Relaxed structures from a DFT study of these cases:
- an O vacancy near the interface of amorphous HfO2 on amorphous InGa3Zn2O8
- an O vacancy with added F near the interface of amorphous HfO2 on amorphous InGa3Zn2O8

They can include metastable forms and reference structures, such as a clean host or a free molecule. Learned potentials proposed many of the starting structures, and made any amorphous part.

A periodic cell (Ga30Hf40In10O160Zn20), relaxed in r2SCAN:
260
Lattice="11 0 0 0 11 0 0 0 25.96" pbc="T T T"
Ga 0.881 4.843 0.162
O 0.655 1.338 0.384
Ga 1.819 9.363 0.526
O 4.281 10.984 0.645
O 4.539 5.745 0.691
O 10.302 5.823 0.933
O 0.489 8.103 0.855
O 3.445 8.448 0.876
Zn 4.804 1.868 0.997
In 9.777 2.418 1.078
O 7.707 9.96 1.3
O 1.859 5.513 1.638
Zn 7.315 0.848 1.691
O 7.207 5.833 1.675
Zn 7.09 7.953 1.75
In 9.81 9.758 1.785
O 1.095 10.366 1.929
Zn 5.76 4.543 1.998
Ga 1.439 1.276 2.128
O 6.275 2.607 2.118
Ga 4.524 9.773 2.067
O 3.193 2.01 2.187
Ga 0.537 6.762 2.26
O 9.018 7.738 2.296
O 9.377 0.815 2.425
O 0.651 3.03 2.391
In 3.51 6.767 2.403
O 8.945 3.694 2.533
Ga 8.925 5.581 2.499
Zn 2.646 3.84 2.634
O 5.27 8.084 2.803
O 5.756 0.08 2.958
O 1.754 7.815 3.157
O 4.287 4.873 3.269
O 10.634 5.77 3.546
O 3.373 10.116 3.473
Zn 7.593 2.876 3.613
Zn 4.002 0.969 3.731
Ga 1.529 9.623 3.713
Ga 0.24 4.064 3.899
O 10.348 9.555 3.916
O 1.196 0.716 4.057
O 8.215 5.982 4.251
In 10.084 0.722 4.431
Ga 6.752 10.688 4.429
In 9.036 7.908 4.458
O 1.979 4.292 4.571
O 7.136 8.933 4.621
Ga 5.48 7.912 4.665
O 3.609 6.908 4.81
O 8.029 0.99 4.897
O 10.359 2.903 5.024
Ga 3.597 5.043 5.037
O 6.713 3.529 5.136
O 3.622 1.896 5.324
Ga 7.252 5.202 5.58
O 1.675 9.295 5.59
O 6.121 6.608 5.739
O 5.877 0.27 5.953
In 1.827 1.135 6.051
Zn 5.116 2.792 6.072
Ga 2.786 7.957 6.089
O 4.558 8.746 6.277
O 10.675 0.14 6.395
O 9.823 7.752 6.387
O 4.546 4.638 6.544
Zn 0.021 9.222 6.608
Ga 7.492 1.111 6.753
Ga 10.387 3.276 6.8
Ga 4.707 10.418 7.065
O 8.216 5.109 7.21
O 10.882 4.946 7.328
Zn 5.612 7.379 7.389
O 3.015 0.046 7.451
O 8.979 2.267 7.505
Ga 9.588 6.345 7.517
O 0.646 2.105 7.575
O 6.26 2.277 7.612
O 2.078 7.212 7.612
O 8.308 10.768 7.829
Ga 10.027 0.623 8.14
Zn 1.597 5.252 8.097
O 2.926 3.707 8.339
O 7.253 7.669 8.324
Ga 4.391 4.784 8.443
O 0.365 9.855 8.594
O 5.739 10.365 8.581
In 7.687 3.594 8.658
O 4.474 6.666 8.806
Ga 7.439 9.417 8.868
Ga 2.166 10.355 8.943
Zn 1.558 2.63 9.132
Zn 5.71 1.288 9.181
O 10.134 6.904 9.209
O 5.996 4.628 9.418
Ga 2.72 7.408 9.451
O 3.43 9.158 9.541
O 2.182 5.722 9.902
Ga 10.635 8.66 9.896
O 1.917 0.779 10.047
O 9.942 1.024 10.008
O 7.225 2.029 10.123
In 6.318 6.705 10.1
O 8.93 9.363 10.162
O 8.833 4.182 10.414
O 6.402 8.928 10.543
O 4.671 0.762 10.647
O 1.248 8.087 10.623
Ga 9.523 5.899 10.677
Ga 4.796 9.894 10.674
O 1.142 3.144 10.889
Ga 8.386 0.913 11.034
Zn 0.42 0.394 11.194
O 8.105 6.877 11.213
In 3.186 1.973 11.357
Ga 1.827 4.863 11.499
Zn 7.273 3.47 11.572
O 3.571 3.993 11.585
O 10.893 5.319 11.75
Ga 7.935 8.82 11.724
O 5.076 6.693 11.793
O 10.976 9.679 12.01
In 10.258 3.182 12.063
O 7.705 10.713 12.253
Ga 4.74 5.065 12.448
O 4.459 9.417 12.391
O 8.381 2.115 12.514
Ga 1.034 8.135 12.522
O 10.975 1.339 12.858
O 6.243 4.15 12.943
O 2.048 6.397 12.851
O 2.807 0.938 13.066
Zn 5.638 8.055 13.149
O 1.321 3.784 13.376
O 10.527 7.429 13.45
O 7.531 8.274 13.415
Zn 10.316 10.469 13.575
Zn 3.441 10.193 13.72
O 9.705 4.199 13.867
Hf 0.209 5.563 13.91
Hf 7.388 0.829 14.115
O 2.05 8.658 14.102
Hf 1.501 1.985 14.156
O 4.281 5.275 14.297
Zn 8.862 7.469 14.551
O 5.695 2.067 14.685
Hf 3.137 6.944 14.703
O 8.871 10.693 14.821
O 4.874 7.984 14.943
Hf 5.726 4.064 15.017
O 0.519 10.876 15.127
O 6.082 10.653 15.265
O 8.424 2.162 15.363
O 1.642 5.694 15.395
O 2.982 2.467 15.539
O 7.323 5.087 15.587
O 3.293 10.588 15.601
O 10.052 5.976 15.659
O 0.323 2.281 15.781
Hf 9.131 4.1 15.846
Hf 4.572 1.041 16.114
Hf 9.902 0.892 16.155
O 7.906 7.88 16.185
Hf 1.535 9.491 16.185
Hf 6.132 8.892 16.415
O 2.672 7.697 16.612
O 10.963 8.146 16.718
O 5.376 3.96 16.993
O 10.947 4.162 17.11
Hf 0.676 6.251 17.108
Hf 1.801 3.026 17.188
O 5.442 7.212 17.528
O 10.103 10.415 17.533
O 5.928 1.236 17.601
O 8.412 4.304 17.742
Hf 6.842 5.678 17.78
Hf 9.109 8.525 17.751
O 3.477 1.905 17.915
O 9.485 1.87 17.917
O 4.932 9.73 17.942
O 7.474 9.741 17.876
O 2.118 10.097 17.939
O 2.184 4.855 18.036
Hf 3.665 8.107 18.434
O 1.018 1.786 18.575
O 8.219 6.88 18.695
Hf 5.271 2.88 18.784
Hf 10.031 3.681 18.928
O 10.737 5.797 18.932
O 1.635 7.531 18.99
Hf 6.392 10.962 19.208
Hf 10.063 0.445 19.278
Hf 2.67 0.517 19.332
O 6.039 4.82 19.382
O 10.122 8.468 19.549
O 3.823 6.498 19.687
O 6.91 2.13 19.781
Hf 1.772 5.644 19.936
O 4.63 0.95 19.992
O 3.244 9.446 20.101
O 8.345 10.83 20.122
O 0.762 10.826 20.224
O 0.719 3.916 20.326
O 8.837 4.562 20.286
O 4.189 3.46 20.423
O 9.832 2.113 20.482
Hf 9.457 6.53 20.457
Hf 0.959 8.797 20.517
O 6.131 9.755 20.913
O 2.372 1.627 21.134
Hf 4.749 5.341 21.161
Hf 7.623 3.249 21.287
O 0.404 6.813 21.28
O 8.041 7.703 21.316
Hf 0.56 2.291 21.523
O 2.66 5.594 21.749
Hf 8.085 9.645 21.803
Hf 4.37 9.056 21.853
O 10.258 9.465 21.935
Hf 4.224 2.024 21.986
O 6.648 4.91 21.957
O 5.292 7.19 22.012
O 2.278 8.453 22.146
O 6.241 2.143 22.502
O 9.141 5.74 22.498
O 4.242 10.976 22.51
O 8.721 2.797 22.933
O 4.26 3.979 22.889
Hf 7.233 6.688 22.941
O 0.501 3.473 23.117
Hf 1.636 6.775 23.072
O 0.425 0.937 23.223
O 7.156 8.732 23.467
O 8.664 10.766 23.482
Hf 10.66 10.153 23.735
Hf 9.683 4.36 23.843
O 3.185 1.726 24.007
O 0.346 8.213 23.983
O 4.261 8.933 23.998
Hf 7.119 2.212 24.404
O 5.799 5.965 24.436
O 3.101 6.353 24.398
O 0.311 5.791 24.497
Hf 3.935 10.872 24.542
O 6.079 0.324 24.693
Hf 1.287 2.163 24.656
O 8.448 6.678 24.745
Hf 4.151 4.478 24.774
O 1.923 10.318 24.936
O 8.04 3.965 25.015
Hf 7.496 9.953 25.134
Hf 4.637 7.46 25.321
O 5.438 3.011 25.41
Hf 10.194 7.353 25.392
O 10.687 3.487 25.508
O 2.342 3.813 25.465
O 9.604 9.423 25.489
Zn 7.216 5.512 25.774
O 8.235 1.304 25.87
O 6.276 8.399 25.95
